Relaxed structures: Fm-3m Au(110) on Fd-3m Ca2Nb2O7(110)

6 cells of Au(110) on 1 of Ca2Nb2O7(110), with [1-1-1] along [1-10]; the film is strained by +3.4% and +3.4% in the plane and −3.4% along its normal. The learned potential PET-MAD placed the film on the substrate, for up to three pairs of terminations. DFT then relaxed up to 6 Å on each side of the interface, with the rest of the substrate held and the rest of the film rigid, and the same atoms of each slab alone.

The interface (Au48Ca20Nb20O70), relaxed in r2SCAN+rVV10:
158
Lattice="7.3645 0 0 0 10.415 0 0 0 44.8" pbc="T T F"
O 1.492 2.868 7.126
O 5.863 2.868 7.134
Nb 7.36 3.786 7.627
Ca 3.673 4.006 7.682
O 1.39 5.416 7.896
O 5.986 5.421 7.895
O 3.684 6.147 9.084
Ca 1.875 1.319 9.335
Ca 5.483 1.318 9.338
O 3.678 2.783 9.405
O 0.001 3.284 9.436
O 0 7.291 9.359
O 3.681 10.117 9.394
Nb 1.745 6.417 9.45
Nb 5.614 6.416 9.452
O 7.363 0.307 9.604
O 2.253 7.931 10.607
O 5.115 7.932 10.61
O 1.471 5.232 10.843
O 5.891 5.231 10.844
Nb 3.682 9.238 10.988
Ca 0.001 9.172 11.146
Nb 0 3.808 11.326
Ca 3.682 3.805 11.368
O 1.462 2.675 11.639
O 5.9 2.676 11.636
O 2.259 0.065 11.663
O 5.102 0.066 11.666
O 0 0.596 13.071
Nb 1.841 1.302 13.071
Nb 5.523 1.302 13.071
O 3.682 2.008 13.071
O 0 4.612 13.071
O 3.682 5.207 13.071
Ca 1.841 6.509 13.071
Ca 5.523 6.509 13.071
O 0 7.811 13.071
O 3.682 8.407 13.071
O 2.262 0 14.491
O 5.102 0 14.491
O 1.42 2.604 14.491
O 5.945 2.604 14.491
Nb 0 3.906 14.912
Ca 3.682 3.906 14.912
Ca 0 9.113 14.912
Nb 3.682 9.113 14.912
O 1.42 5.207 15.333
O 5.945 5.207 15.333
O 2.262 7.811 15.333
O 5.102 7.811 15.333
O 0 0 16.753
Ca 1.841 1.302 16.753
Ca 5.523 1.302 16.753
O 3.682 2.604 16.753
O 0 3.2 16.753
O 3.682 5.803 16.753
Nb 1.841 6.509 16.753
Nb 5.523 6.509 16.753
O 0 7.215 16.753
O 3.682 9.819 16.753
O 1.42 5.207 18.173
O 5.945 5.207 18.173
O 2.262 7.811 18.173
O 5.102 7.811 18.173
Nb 0 3.906 18.594
Ca 3.682 3.906 18.594
Ca 0 9.113 18.594
Nb 3.682 9.113 18.594
O 2.262 0 19.015
O 5.102 0 19.015
O 1.42 2.604 19.015
O 5.945 2.604 19.015
O 0.017 0.635 20.425
Nb 5.572 1.221 20.404
Nb 1.935 1.26 20.408
O 3.696 2.059 20.404
O 7.359 4.695 20.437
O 3.683 5.284 20.383
Ca 1.887 6.656 20.392
Ca 5.474 6.66 20.404
O 3.684 8.488 20.432
O 7.363 7.884 20.476
O 5.095 0.072 21.849
O 1.447 2.673 21.824
O 5.923 2.664 21.837
O 2.267 0.076 21.858
Nb 0.001 3.814 22.147
Ca 3.697 3.842 22.063
Ca 0.001 9.181 22.413
O 1.507 5.276 22.625
Nb 3.698 9.24 22.578
O 5.849 5.254 22.651
O 5.128 7.948 22.871
O 2.235 7.958 22.86
O 7.355 0.331 23.931
O 3.673 2.859 24.043
O 0.03 3.388 24.048
Nb 1.742 6.436 24.021
Ca 1.874 1.371 24.104
Ca 5.478 1.379 24.141
Nb 5.602 6.399 24.063
O 3.685 10.129 24.149
O 7.359 7.268 24.191
O 3.676 6.255 24.459
O 1.43 5.288 25.5
O 5.959 5.272 25.52
Ca 3.591 4.133 25.75
Nb 0.033 3.711 25.923
O 5.905 2.647 26.226
O 1.535 2.656 26.23
Au 2.525 1.642 28.031
Au 7.337 0.063 28.106
Au 2.751 6.963 28.108
Au 5.053 8.632 28.074
Au 5.18 3.321 28.229
Au 0.378 5.317 28.191
Au 2.781 4.345 29.228
Au 5.171 6.051 29.209
Au 2.486 9.538 29.214
Au 4.879 0.751 29.293
Au 0.151 7.895 29.276
Au 0.262 2.701 29.388
Au 0.05 0.097 30.822
Au 2.585 1.779 30.8
Au 2.479 7.004 30.835
Au 4.943 8.682 30.831
Au 5.011 3.53 30.873
Au 0.059 5.301 30.878
Au 4.978 0.922 32.149
Au 2.506 4.409 32.128
Au 4.94 6.15 32.136
Au 0.041 7.917 32.14
Au 2.5 9.615 32.128
Au 0.095 2.67 32.169
Au 0.065 0.07 33.599
Au 2.52 1.806 33.599
Au 4.975 3.542 33.599
Au 0.065 5.278 33.599
Au 2.52 7.013 33.599
Au 4.975 8.749 33.599
Au 4.974 0.936 34.927
Au 0.065 2.672 34.927
Au 2.52 4.408 34.927
Au 4.974 6.144 34.927
Au 0.065 7.88 34.927
Au 2.52 9.616 34.927
Au 0.063 0.062 36.537
Au 2.518 1.797 36.537
Au 4.973 3.533 36.537
Au 0.063 5.269 36.537
Au 2.518 7.005 36.537
Au 4.973 8.741 36.537
Au 4.973 0.929 37.652
Au 0.064 2.665 37.652
Au 2.518 4.401 37.652
Au 4.973 6.137 37.652
Au 0.064 7.872 37.652
Au 2.518 9.608 37.652

The strained slab of Fm-3m Au(110) alone (Au48), relaxed in r2SCAN+rVV10:
48
Lattice="7.3645 0 0 0 10.415 0 0 0 23.04" pbc="T T F"
Au 0.074 0.049 6.776
Au 2.529 1.785 6.776
Au 4.984 3.521 6.776
Au 0.074 5.257 6.776
Au 2.529 6.992 6.776
Au 4.984 8.728 6.776
Au 4.984 0.917 7.893
Au 0.074 2.653 7.893
Au 2.529 4.389 7.893
Au 4.984 6.125 7.893
Au 0.074 7.86 7.893
Au 2.529 9.596 7.893
Au 0.074 0.05 9.492
Au 2.529 1.786 9.492
Au 4.984 3.522 9.492
Au 0.074 5.258 9.492
Au 2.529 6.994 9.492
Au 4.984 8.73 9.492
Au 4.984 0.919 10.778
Au 0.074 2.655 10.778
Au 2.529 4.391 10.778
Au 4.984 6.127 10.778
Au 0.074 7.862 10.778
Au 2.529 9.598 10.778
Au 0.073 0.051 12.245
Au 2.528 1.787 12.245
Au 4.983 3.523 12.245
Au 0.073 5.259 12.245
Au 2.528 6.995 12.245
Au 4.983 8.731 12.245
Au 4.982 0.918 13.573
Au 0.073 2.653 13.573
Au 2.528 4.389 13.573
Au 4.982 6.125 13.573
Au 0.073 7.861 13.573
Au 2.528 9.597 13.573
Au 0.071 0.043 15.183
Au 2.526 1.779 15.183
Au 4.981 3.515 15.183
Au 0.071 5.25 15.183
Au 2.526 6.986 15.183
Au 4.981 8.722 15.183
Au 4.981 0.91 16.298
Au 0.072 2.646 16.298
Au 2.527 4.382 16.298
Au 4.981 6.118 16.298
Au 0.072 7.854 16.298
Au 2.527 9.589 16.298
